Relaxed surfaces of LaSe4TlSnPb2S (R3m)

Miller indices refer to the conventional cell with roughly a = 4.3 Å, c = 55.1 Å. A slab's termination, or an adsorbate's site, needn't be the most stable one. Unless it was free, the lattice is the bulk crystal's, which may come from another functional.

A (0001) slab (2 La, 4 Pb, 2 S, 8 Se, 2 Sn and 2 Tl atoms), relaxed in r2SCAN with the first 10 atoms held:
20
Lattice="4.3338 0 0 0 7.5064 0 0 0 34.1202" pbc="T T F"
Se 0 0 13.37
Se 2.167 3.753 13.37
Pb 0 2.502 14.941
Pb 2.167 6.255 14.941
S 2.167 1.251 16.978
S 0 5.004 16.978
Pb 0 0 18.397
Pb 2.167 3.753 18.397
Se 0 2.502 20.591
Se 2.167 6.255 20.591
Tl 0 0.02 8.059
Se 0 2.489 9.871
Se 2.167 6.266 9.851
Sn 2.167 1.29 11.322
Sn 0 4.941 11.283
La 2.167 1.241 22.26
La 0 5.022 22.293
Se 0 0.023 23.907
Se 2.167 3.718 23.979
Tl 0 2.395 25.765

A (11-20) slab (5 La, 10 Pb, 5 S, 20 Se, 5 Sn and 5 Tl atoms), relaxed in r2SCAN:
50
Lattice="7.5064 0 0 2.5021 18.4802 0 0 0 24.3076" pbc="T T F"
Se 2.474 1.581 7.802
Tl 4.859 4.014 7.849
La 0.091 0.034 7.903
Se 5.098 9.568 7.937
Se 7.816 16.747 7.911
Se 7.41 6.037 7.976
Sn 2.112 7.446 7.992
Pb 7.302 11.122 7.972
Pb 4.888 14.567 8.008
S 2.707 13.173 8.104
La 3.855 0.007 9.859
Se 6.343 1.689 9.91
Tl 1.218 3.926 9.945
Se 3.649 6.047 9.855
Sn 6.096 7.668 9.857
Se 8.718 9.446 9.877
Pb 3.709 11.178 9.94
S 6.295 13.071 9.856
Pb 8.824 14.726 9.905
Se 3.831 16.73 9.928
La 0.082 0.102 12.154
Se 2.626 1.555 12.154
Tl 4.939 4.108 12.154
Se 7.543 6.063 12.154
Sn 2.276 7.42 12.154
Se 5.179 9.603 12.154
Pb 7.466 11.034 12.154
S 2.784 13.189 12.154
Pb 5.067 14.456 12.154
Se 7.646 16.907 12.154
La 3.855 0.007 14.449
Se 6.343 1.689 14.398
Tl 1.218 3.926 14.363
Se 8.718 9.446 14.43
Pb 3.709 11.178 14.368
Pb 8.824 14.726 14.403
Se 3.831 16.73 14.379
Se 3.649 6.047 14.453
Sn 6.096 7.668 14.451
S 6.295 13.071 14.451
S 2.707 13.173 16.204
Se 7.41 6.037 16.332
Sn 2.112 7.446 16.316
Pb 7.302 11.122 16.336
Pb 4.888 14.567 16.3
La 0.091 0.034 16.405
Se 5.098 9.568 16.37
Se 7.816 16.747 16.397
Se 2.474 1.581 16.505
Tl 4.859 4.014 16.459

A (0001) slab (1 La, 2 Pb, 1 S, 4 Se, 1 Sn and 1 Tl atoms), relaxed in r2SCAN with the first 4 atoms held:
10
Lattice="4.3338 0 0 -2.1669 3.7532 0 0 0 31.7592" pbc="T T F"
Se 0 0 13.37
Pb 0 2.502 14.941
S 2.167 1.251 16.978
Pb 0 0 18.397
Tl 0 0 8.193
Se 0 2.502 9.945
Sn 2.167 1.251 11.61
Se 0 2.502 20.261
La 2.167 1.251 22.228
Se 0 0 23.63

A (1 0 -1 10) slab (4 La, 8 Pb, 4 S, 16 Se, 4 Sn and 4 Tl atoms), relaxed in r2SCAN with the first 20 atoms held:
40
Lattice="4.3338 0 0 0 22.3167 0 0 0 25.3805" pbc="T T F"
Se 2.167 7.132 10.928
Tl 0 4.709 11.057
Sn 0 9.059 11.134
Se 2.167 11.41 11.053
S 2.167 15.8 11.103
Se 2.167 20.195 11.149
La 0 0.012 11.215
Pb 0 13.412 11.209
Se 2.167 2.053 11.345
Pb 0 17.677 11.343
Se 0 9.236 14.036
Tl 2.167 6.813 14.165
Sn 2.167 11.163 14.242
Se 0 13.514 14.161
S 0 17.904 14.211
La 2.167 2.116 14.323
Pb 2.167 15.516 14.317
Se 0 22.299 14.257
Se 0 4.157 14.453
Pb 2.167 19.781 14.451
Tl 2.167 2.732 7.973
Se 0 4.975 8.054
Sn 2.167 6.89 8.157
Se 0 9.256 8.208
Pb 2.167 11.177 8.194
La 2.167 20.061 8.242
Pb 2.167 15.443 8.335
Se 0 18.063 8.258
Se 0 22.111 8.276
S 0 13.684 8.419
Sn 0 13.201 16.994
Se 2.167 11.406 17.054
Pb 0 17.645 17.072
Tl 0 8.813 17.195
Se 2.167 15.759 17.177
S 2.167 20.155 17.157
Pb 0 21.986 17.221
Se 2.167 2.169 17.34
La 0 4.36 17.332
Se 2.167 6.285 17.513

A (10-17) slab (8 La, 16 Pb, 8 S, 32 Se, 8 Sn and 8 Tl atoms), relaxed in r2SCAN with the first 30 atoms held:
80
Lattice="8.6676 0 0 -2.1669 20.4502 0 0 0 29.2066" pbc="T T F"
Se 2.167 17.639 12.23
Se 6.501 17.639 12.23
Tl 0 20.309 12.35
Tl 4.334 20.309 12.35
Se 0 2.272 12.59
Se 4.334 2.272 12.59
Sn 2.167 4.145 13.087
Sn 6.501 4.145 13.087
Se 0 6.481 13.364
Se 4.334 6.481 13.364
Pb 2.167 8.437 13.822
Pb 6.501 8.437 13.822
S 0 10.813 14.08
S 4.334 10.813 14.08
Pb 2.167 12.631 14.603
Pb 6.501 12.631 14.603
Se 0 15.15 14.794
Se 4.334 15.15 14.794
La 2.167 17.249 15.184
La 6.501 17.249 15.184
Se 0 19.246 15.622
Se 4.334 19.246 15.622
Tl 0 1.466 15.741
Tl 4.334 1.466 15.741
Se 2.167 3.879 15.982
Se 6.501 3.879 15.982
Sn 0 5.752 16.479
Sn 4.334 5.752 16.479
Se 2.167 8.088 16.756
Se 6.501 8.088 16.756
Se 0.104 11.734 8.034
Se 4.227 11.735 8.034
Pb 2.166 9.787 8.103
La 6.5 13.641 8.546
La 2.166 13.816 8.563
Se -0.088 15.714 8.768
Se 4.419 15.715 8.768
Tl 6.498 18.807 9.003
Tl 2.175 18.851 9.005
Se 2.168 0.559 9.397
Se 6.498 0.565 9.397
Sn 0.017 2.44 9.819
Sn 4.334 2.436 9.816
Se 2.163 4.784 10.168
Se 6.5 4.758 10.159
Pb -0.029 6.634 10.489
Pb 4.362 6.633 10.489
S 2.166 9.247 10.746
S 6.499 9.131 11.027
Pb -0.102 10.936 11.233
Pb 4.434 10.936 11.232
Se 2.166 13.549 11.48
Se 6.5 13.512 11.461
La 0 15.658 11.746
La 4.333 15.658 11.746
Pb -0.018 10.114 17.188
Pb 4.352 10.114 17.187
S 6.501 12.456 17.535
S 2.166 12.472 17.605
Pb 0.039 14.394 18.031
Pb 4.294 14.395 18.032
Se 2.168 16.921 18.213
Se 6.499 16.882 18.306
La 0.026 19.081 18.506
La 4.307 19.084 18.506
Se 0.002 0.482 18.955
Se 4.331 0.523 18.962
Tl 2.156 3.073 19.072
Tl 6.513 3.075 19.078
Se -0.011 5.592 19.249
Se 4.345 5.585 19.249
Sn 6.501 7.385 19.506
Sn 2.172 7.469 19.548
Se 0.084 9.763 20.008
Se 4.249 9.763 20.007
Pb 2.166 11.688 20.319
Pb 6.501 11.802 20.304
S -0.213 13.97 20.693
S 4.544 13.972 20.692
Pb 6.5 15.658 21.093
